Relaxed structures: amorphous As29Ge5Te66

A learned potential made each cell by melting and quenching, and DFT then relaxed it at 0 K.

A cell of the glass, with its volume free (As28Ge5Te64), relaxed in r2SCAN+rVV10:
97
Lattice="14.8092 0 0 0 14.8092 0 0 0 14.8092" pbc="T T T"
Te 2.522 10.363 0.22
Te 8.553 11.127 0.19
As 5.98 11.661 0.241
Te 10.671 2.978 0.332
As 0.303 7.448 0.334
As 13.289 0.212 0.517
Te 0.107 13.063 0.939
Te 1.587 2.303 0.971
Te 6.722 6.888 1.457
Ge 4.184 7.285 1.916
Te 5.456 1.337 2.039
Te 13.815 9.168 1.994
As 4.351 13.729 2.022
As 5.852 10.372 2.376
Te 0.358 4.377 2.482
As 3.51 9.597 2.569
Te 11.862 0.305 2.78
Te 10.538 6.523 2.843
Te 8.153 13.526 3.02
As 3.067 2.065 3.149
As 2.417 14.464 3.512
Ge 8.149 7.418 3.627
Te 11.992 2.956 3.655
As 5.747 12.491 3.701
Te 12.151 11.237 3.774
As 5.969 4.676 3.902
Te 8.777 2.294 4.019
Te 3.593 5.768 3.993
As 8.617 9.818 4.048
Te 14.783 7.512 4.135
Te 1.087 11.379 4.605
As 6.499 1.094 4.671
Te 14.156 14.619 4.947
As 10.875 9.316 5.034
Te 0.842 3.543 5.07
Te 5.102 8.58 5.403
Te 11.213 5.58 5.499
As 7.143 6.159 5.517
As 3.55 11.721 5.588
Te 9.121 13.149 5.562
As 13.422 2.227 5.738
Ge 8.904 4.381 5.715
Te 5.264 3.079 5.902
Te 3.572 14.414 5.896
Te 7.33 9.906 6.339
As 12.707 12.15 6.402
As 13.949 8.461 6.47
As 14.803 10.813 6.877
Te 8.071 0.427 7.112
Te 1.432 7.355 7.176
Te 10.83 10.495 7.425
Te 0.82 14.496 7.404
Te 3.889 10.729 7.99
Te 9.041 3.65 8.259
Te 11.46 1.068 8.398
Te 13.581 4.446 8.595
Te 5.81 14.507 8.647
Te 13.24 13.78 8.865
Te 5.022 6.069 9.226
As 8.277 7.168 9.235
Te 10.931 7.482 9.213
Ge 11.11 4.878 9.349
As 9.262 13.023 9.483
Te 2.09 2.977 9.565
Te 4.816 3.396 9.702
Te 3.036 12.725 9.749
Te 1.296 7.633 9.884
Te 7.349 9.528 9.964
Te 13.875 10.526 10.187
As 6.887 12.694 10.163
Te 10.034 0.433 10.71
Ge 14.595 5.651 10.698
Te 9.971 11.034 11.124
Te 1.467 11.172 11.43
As 8.121 6.46 11.61
Te 10.978 3.803 11.741
As 5.68 6.821 11.733
As 8.35 3.966 11.782
As 1.42 4.15 11.808
Te 0.619 14.757 11.953
Te 12.459 12.217 12.069
As 12.906 6.649 12.256
Te 4.758 0.805 12.595
Te 6.783 13.811 12.625
Te 14.459 2.393 12.736
As 14.329 8.618 13.042
Te 5.1 4.77 13.281
Te 8.491 8.784 13.356
Te 4.782 9.925 13.496
Te 2.487 14.286 13.997
Te 12.202 9.737 14.064
Te 9.284 0.687 14.293
Te 8.102 3.933 14.435
Te 13.5 5.381 14.527
Te 2.974 6.289 14.558
Te 10.439 7.274 14.609
Te 11.243 13.442 14.627

A cell of the glass, with its volume free (As30Ge5Te68), relaxed in r2SCAN+rVV10:
103
Lattice="15.1625 0 0 0 15.1625 0 0 0 15.1625" pbc="T T T"
Te 6.561 5.369 0.037
Te 4.744 1.673 0.067
Te 1.142 3.664 0.054
Te 7.934 8.42 0.061
As 6.959 11.879 0.109
Te 13.119 9.037 0.285
As 2.075 8.127 0.426
As 9.028 10.738 0.799
As 13.895 2.993 0.868
Te 1.148 12.384 0.86
As 7.554 14.157 0.946
Te 14.247 0.351 1.142
Te 13.292 6.124 1.119
As 9.975 13.88 1.465
Te 10.329 1.36 1.725
Te 1.605 5.842 1.716
As 5.322 11.229 1.877
Te 6.05 8.705 2.136
Ge 4.879 2.471 2.51
Te 5.605 4.98 2.679
Te 2.327 1.827 2.786
Te 9.625 4.399 3.167
Te 12.225 11.888 3.237
As 9.585 7.015 3.433
Te 14.813 9.548 3.473
As 2.207 10.345 3.629
Te 5.23 14.101 3.559
As 6.57 1.176 3.731
Te 12.194 7.349 3.87
As 10.063 13.237 3.9
As 11.454 1.116 4.092
Te 8.325 11.238 4.065
Te 14.409 3.526 4.2
Te 3.332 8.077 4.321
Te 2.666 14.734 4.401
Ge 11.751 3.562 4.483
As 4.652 3.827 5.634
Te 0.087 5.661 5.709
Ge 13.172 12.061 5.661
Te 14.184 14.486 5.746
Te 9.477 0.556 5.785
Te 2.052 11.655 5.91
Te 9.097 7.208 6.039
As 5.97 1.746 6.056
As 14.452 9.949 6.066
As 6.484 7.46 6.193
Te 11.945 8.958 6.211
Te 6.715 12.002 6.18
Te 8.246 3.004 6.576
Te 2.44 2.792 6.711
Te 11.441 4.271 6.956
Te 2.612 7.853 6.998
As 3.838 10.195 7.266
Te 5.86 5.241 7.532
Te 11.318 12.172 7.523
As 13.588 3.01 7.799
Te 3.36 0.442 7.87
As 14.771 5.129 8.292
As 7.75 10.806 8.334
Te 15.016 14.155 8.359
Te 7.992 14.446 8.435
Te 6.222 8.615 8.655
Te 12.459 7.612 9.036
Te 0.517 9.524 9.241
As 11.313 0.574 9.274
Te 9.702 7.677 9.269
Te 1.808 4.164 9.432
Ge 13.057 12.661 9.373
Ge 2.834 10.829 9.492
Te 8.453 3.245 9.664
Te 6.293 12.45 9.824
Te 4.695 1.581 10.009
As 2.231 13.191 10.054
As 9.052 0.775 10.312
Te 12.6 2.657 10.253
Te 9.693 9.819 11.113
Te 14.029 10.844 11.083
Te 4.638 10.163 11.249
Te 11.78 13.998 11.179
Te 0.761 1.234 11.525
Te 2.48 7.64 11.646
Te 5.21 4.806 11.663
Te 0.662 5.442 11.712
Te 12.834 6.757 11.797
As 1.189 12.379 12.138
As 3.31 1.055 12.182
Te 7.681 6.141 12.169
Te 3.782 13.585 12.228
Te 9.408 3.808 12.397
As 15.016 14.351 12.906
Te 10.414 7.787 12.958
Te 11.307 1.564 13.318
Te 8.015 14.817 13.618
Te 10.073 11.668 13.698
As 12.89 3.545 13.784
Te 0.119 8.493 13.782
As 3.849 7.627 13.903
As 4.174 5.17 14.04
Te 12.755 11.827 14.343
Te 7.326 2.326 14.362
Te 11.061 5.145 14.915
As 1.228 14.811 14.93
Te 3.498 11.259 15.059

A cell of the glass, with its volume free (As28Ge5Te64), relaxed in r2SCAN+rVV10:
97
Lattice="14.7272 0 0 0 14.7272 0 0 0 14.7272" pbc="T T T"
Te 0.505 10.354 0.037
Te 13.47 1.943 0.394
Te 11.571 4.707 0.658
Te 3.561 7.986 0.685
As 7.719 3.714 0.764
Te 6.378 1.436 1.102
As 11.218 7.275 1.158
Te 3.533 3.382 1.51
As 13.448 11.647 1.498
Te 9.603 13.474 1.809
Te 5.999 5.255 1.995
As 1.52 8.92 2.009
Te 14.652 6.821 2.073
Te 0.302 13.606 2.241
Te 7.907 7.419 2.4
Te 5.445 9.715 2.612
Ge 12.26 1.776 2.74
As 3.384 11.509 2.76
Te 9.723 2.562 3.111
Te 4.936 13.591 3.09
Te 10.459 9.763 3.446
As 8.483 0.298 3.649
As 3.038 0.799 3.641
Te 1.256 3.482 3.556
Te 13.22 10.213 3.739
Te 13.199 3.849 4.028
Te 12.86 14.283 3.979
Te 7.433 11.204 4.146
Te 5.164 2.034 4.768
Te 11.219 6.227 4.888
Te 3.843 6.717 4.976
Te 2.635 11.096 5.265
As 0.688 12.925 5.315
Te 6.508 7.25 5.618
Te 10.088 0.1 5.779
As 2.421 14.637 5.867
As 0.748 7.813 5.962
Te 9.757 8.394 6.046
As 5.757 10.743 6.115
Te 0.824 1.907 6.331
Te 8.027 3.445 6.3
Te 9.846 12.238 6.689
Te 4.328 3.751 6.793
Ge 10.318 4.732 6.834
As 3.04 8.342 6.881
As 6.075 13.07 6.95
Te 13.798 9.453 7.135
Te 0.34 5.581 7.313
As 6.764 5.397 7.549
Te 12.094 2.999 7.674
Te 14.377 12.903 7.782
Te 7.191 9.814 8.179
Te 9.251 6.542 8.414
As 7.884 12.343 8.526
As 7.37 1.391 8.776
Te 0.271 0.681 8.9
Te 4.316 13.268 8.938
Te 2.504 11.087 9.015
Te 4.902 2.213 9.145
Te 3.297 6.912 9.115
As 13.442 6.524 9.172
As 14.653 8.664 9.513
Te 10.905 10.187 9.522
Ge 10.765 2.239 9.812
As 8.531 3.247 9.997
Te 10.82 14.357 9.961
Te 1.529 3.714 10.227
Te 4.081 9.15 10.663
Te 6.622 0.031 11.08
Te 8.714 9.135 11.094
As 12.969 9.673 11.052
Te 13.813 12.179 11.072
As 14.39 5.378 11.206
Te 5.999 5.475 11.202
As 1.633 11.798 11.508
Te 2.261 14.367 11.611
Te 12.239 2.934 11.847
Te 11.498 6.905 11.99
As 8.046 11.549 12.019
Ge 8.016 1.993 12.068
Te 1.136 7.342 12.33
Te 6.136 7.828 12.643
Ge 10.913 14.386 12.59
Te 1.755 2.769 12.809
As 10.534 4.641 12.955
Te 6.103 3.461 13.216
Te 10.243 11.94 13.396
Te 13.293 14.262 13.763
As 9.605 1.363 13.854
Te 4.06 11.299 13.928
As 12.616 8.114 14.044
Te 3.532 13.995 14.147
As 14.236 6.266 14.237
Te 2.683 5.122 14.25
Te 6.796 10.856 14.307
Te 8.968 7.718 14.58
As 7.995 14.365 14.643

A cell of the glass, with its volume free (As30Ge5Te68), relaxed in r2SCAN+rVV10:
103
Lattice="15.1426 0 0 0 15.1426 0 0 0 15.1426" pbc="T T T"
Te 5.496 0.184 0.052
Te 0.991 7.536 0.149
Te 12.948 12.848 0.135
Te 11.665 9.167 0.249
As 4.911 11.801 0.464
Te 2.596 13.128 0.8
As 4.116 9.488 0.854
Te 14.926 0.283 1.358
As 1.997 1.768 1.618
Te 8.829 11.635 1.595
Te 12.738 2.098 1.726
Te 7.318 3.996 1.991
Te 7.438 9.28 2.109
Te 12.748 6.107 2.483
Te 9.68 7.551 2.531
As 2.854 10.075 2.89
Te 1.331 3.908 2.993
Te 4.908 6.482 3.007
Te 13.476 8.885 3.038
Te 9.242 0.41 3.307
As 3.968 4.028 3.4
Te 14.909 11.679 3.386
Te 12.373 12.779 3.375
Te 11.009 4.137 3.644
Te 4.893 0.784 3.718
Ge 7.207 2.035 3.751
As 8.668 5.425 3.845
Te 4.916 11.197 4.071
Te 8.164 13.148 4.067
Te 2.679 7.781 4.159
Te 13.135 0.18 4.605
As 0.079 8.789 4.993
Te 3.172 12.804 5.494
Te 14.004 2.966 5.6
As 3.611 4.209 5.829
Te 6.497 7.163 5.83
Te 10.36 9.769 5.874
Te 14.907 6.371 6.028
Te 7.801 2.984 6.121
Te 10.825 7.063 6.123
Te 3.951 1.618 6.172
Te 14.208 10.792 6.397
Ge 5.878 4.736 6.612
Te 15.105 14.46 6.83
Te 11.212 12.915 6.925
Te 7.201 14.4 6.962
As 11.042 0.37 7.378
As 0.515 1.858 7.393
Te 12.075 3.698 7.472
As 12.889 6.606 7.745
Te 2.97 11.181 7.765
As 6.997 11.917 7.812
Te 2.093 7.84 8.358
Te 7.246 7.798 8.471
As 10.618 9.609 8.487
As 4.348 14.435 8.462
Te 13.304 9.279 8.59
Te 9.006 0.333 9.111
As 5.554 4.952 9.078
As 12.781 0.215 9.206
As 14.024 2.375 9.199
Te 9.126 5.898 9.2
As 10.744 11.964 9.297
As 4.966 12.175 9.269
Te 1.687 13.859 9.339
Te 1.031 5.388 9.386
Te 3.842 2.995 9.688
As 7.601 3.844 9.878
As 8.32 12.337 9.873
Te 5.204 0.648 10.509
Te 1.022 1.117 10.689
Te 2.862 9.129 10.651
Te 11.369 4.042 11.011
Te 7.667 10.022 11.009
Te 11.155 1.102 11.124
Te 0.34 10.099 11.462
Te 11.753 9.558 11.629
Te 5.307 6.77 11.715
Te 12.507 6.896 11.828
Te 0.986 6.054 12.039
Te 13.519 13.096 12.433
Te 7.094 4.15 12.466
As 3.387 5.117 12.625
As 0.935 12.384 12.59
Te 9.307 13.201 12.755
As 8.923 7.083 13.011
Te 4.746 11.775 12.998
Te 8.69 2.001 13.467
Ge 10.544 3.813 13.538
Ge 9.899 9.313 13.467
As 8.051 10.968 13.515
Ge 3.631 14.259 13.523
Te 0.414 0.55 13.617
Te 4.363 2.456 13.96
Te 6.589 7.725 14.085
As 2.389 9.541 14.216
Te 12.961 3.197 14.307
As 1.799 2.697 14.5
As 12.288 6.673 14.753
As 9.95 5.796 14.884
As 0.875 11.407 14.888
Te 10.519 14.197 15.046
Te 3.243 5.967 15.123

A cell of the glass, with its volume free (As28Ge5Te64), relaxed in r2SCAN+rVV10:
97
Lattice="14.8237 0 0 0 14.8237 0 0 0 14.8237" pbc="T T T"
Te 3.647 0.077 0.15
Te 3.239 3.022 0.213
As 6.125 12.353 0.437
Te 3.041 6.137 0.467
Te 8.369 10.973 0.619
Te 7.175 7.457 0.931
Te 12.439 0.714 0.998
Te 1.039 14.548 0.982
Te 13.754 9.287 1.253
Ge 5.432 5.603 1.471
As 12.09 11.316 1.632
Te 13.379 3.194 1.988
Te 0.851 6.174 2.357
Te 10.367 14.624 2.567
As 10.929 6.018 2.92
As 13.75 12.609 2.907
Te 10.289 8.594 3.047
As 7.823 3.905 3.249
Te 3.787 8.985 3.342
As 7.775 8.02 3.46
Te 7.28 14.674 3.458
As 5.705 5.1 3.869
Te 7.188 10.559 3.943
Te 4.256 2.96 3.953
Te 4.668 13.935 4.172
Te 14.512 10.544 4.306
Te 13.071 6.553 4.389
Ge 12.021 13.662 4.36
Te 2.38 6.968 4.527
Te 0.63 0.901 4.568
Te 2.265 11.524 4.685
As 7.885 2.005 4.867
Te 9.354 5.284 4.919
Te 11.662 2.763 5.181
As 13.905 4.193 5.313
Te 10.38 12.079 5.611
As 13.138 0.601 5.754
As 5.876 9.284 5.826
As 5.711 2.27 6.038
Ge 1.37 13.659 6.07
Te 12.094 10.059 6.638
Ge 4.959 13.553 6.756
Te 6.506 4.584 7.085
Te 1.87 4.158 7.159
Te 8.163 8.967 7.272
Te 14.688 8.325 7.418
Te 4.802 11.029 7.495
As 14.187 5.002 7.694
Te 14.142 13.333 7.662
As 2.988 14.695 7.696
Te 7.248 13.663 8.036
Te 11.23 6.102 8.125
As 8.207 1.316 8.187
Te 3.165 7.914 8.536
Te 10.603 0.368 8.628
As 10.923 3.449 8.647
Te 0.949 11.331 8.794
Te 13.455 2.742 8.924
As 3.371 5.317 8.979
As 7.005 7.387 9.008
Te 4.802 1.964 9.154
Te 11.055 10.066 9.174
Ge 5.959 4.348 9.753
As 13.82 8.666 9.836
Te 2.781 13.213 9.859
As 5.204 8.825 10.048
Te 12.722 6.373 10.494
Te 12.473 12.433 10.557
Te 7.9 2.48 10.655
As 8.783 7.62 10.742
As 10.083 3.943 10.966
Te 9.97 13.684 10.971
Te 1.425 2.32 11.15
As 1.133 8.051 11.198
Te 7.902 10.058 11.201
Te 2.126 5 11.315
Te 6.545 13.798 11.553
Te 4.031 1.119 11.671
Te 14.115 14.621 11.734
Te 1.357 10.515 12.223
Te 7.348 6.076 12.37
Te 5.03 7.594 12.382
As 11.107 2.418 12.642
As 12.918 4.144 12.803
Te 9.725 11.099 13.012
Te 4.82 11.532 13.106
Te 14.602 7.011 13.248
As 12.88 8.974 13.583
As 0.176 13.127 13.71
Te 10.719 7.511 13.768
Te 7.074 14.553 14.146
Te 14.688 2.902 14.337
Te 12.432 12.717 14.277
Te 9.811 3.686 14.582
Te 2.739 10.159 14.602
Te 5.963 3.546 14.748
As 11.869 5.33 14.794

A cell of the glass, with its volume free (As30Ge5Te68), relaxed in r2SCAN+rVV10:
103
Lattice="15.2203 0 0 0 15.2203 0 0 0 15.2203" pbc="T T T"
Te 7.71 12.145 0.087
Te 14.694 1.304 0.312
Te 6.22 5.957 0.254
Ge 2.035 1.775 0.391
Ge 14.01 10.991 0.361
Te 9.208 3.223 0.639
Te 2.218 4.385 0.661
Te 4.515 11.193 1.565
Te 5.281 15.089 1.872
Te 9.921 8.083 2.04
Te 3.303 7.219 2.093
Te 13.14 4.464 2.478
Te 0.743 13.11 2.521
Te 2.71 0.439 2.612
Te 2.36 9.838 2.611
As 8.752 10.292 2.733
Te 12.063 15.163 2.818
Te 13.791 11.145 2.933
Te 13.873 7.026 3.17
Te 9.725 13.881 3.492
Te 4.693 3.778 3.611
Te 10.556 4.864 3.867
Te 5.919 11.897 3.903
As 6.817 9.427 4.007
As 1.142 4.696 4.053
As 14.977 1.359 4.218
As 3.308 5.874 4.406
As 10.333 11.394 4.352
Te 7.721 5.694 4.599
As 12.528 1.712 4.825
As 0.416 14.363 5.174
As 15.141 6.38 5.412
Te 8.878 1.53 5.488
Te 12.082 8.374 5.533
As 13.358 13.475 5.537
Te 1.287 2.768 5.84
Te 2.606 8.852 5.752
Te 4.88 0.596 5.878
As 4.987 3.197 6.146
Ge 7.481 3.583 6.156
As 11.255 5.911 6.16
Te 8.612 11.775 6.298
Te 13.533 4.577 6.509
As 7.234 9.536 6.46
Te 5.754 6.662 6.659
Te 2.33 11.49 6.67
Ge 7.261 14.951 6.738
As 8.942 7.74 6.806
Te 12.702 0.293 7.148
Te 14.054 11.534 7.113
Te 4.951 12.107 7.296
As 10.412 14.153 7.635
Te 1.41 14.656 7.632
Te 2.799 7.306 8.117
Te 10.89 8.957 8.092
Te 8.473 4.341 8.467
As 7.519 6.77 8.577
As 0.474 4.795 9.03
Te 14.038 8.36 9.092
As 11.506 12.417 9.133
As 0.198 12.832 9.125
Te 7.247 0.855 9.223
Te 3.737 2.528 9.379
As 9.728 0.118 9.713
Te 14.816 2.348 9.651
As 13.672 5.888 9.992
Te 1.433 8.931 9.985
Te 4.898 11.912 10.045
Te 13.358 13.965 10.321
Te 4.467 14.632 10.369
Te 9.392 12.85 10.668
Te 5.196 4.226 10.959
As 1.667 2.007 11.301
Te 1.827 5.157 11.34
Te 9.054 9.48 11.313
Te 1.698 14.5 11.347
Te 5.453 7.977 11.513
Te 12.572 9.919 11.624
Te 10.383 3.047 11.903
As 14.899 6.478 12.072
Te 15.211 10.664 12.284
Te 9.702 5.668 12.408
As 6.774 10.079 12.388
Te 6.836 2.579 12.659
Te 14.387 2.079 12.837
Te 6.29 13.597 13.38
Te 3.543 8.118 13.5
Te 10.15 15.155 13.643
As 3.538 1.119 13.774
Te 13.779 4.892 13.816
Te 2.752 10.729 13.756
Ge 7.986 4.633 14.076
As 4.203 4.739 14.149
Te 11.707 11.331 14.12
As 11.151 2.281 14.305
Te 12.704 14.024 14.294
Te 9.504 8.637 14.448
Te 0.036 8.818 14.616
Te 12.856 7.538 14.747
As 5.224 2.594 14.826
As 7.087 9.566 14.841
Te 0.397 12.936 14.889
As 4.182 14.159 14.876
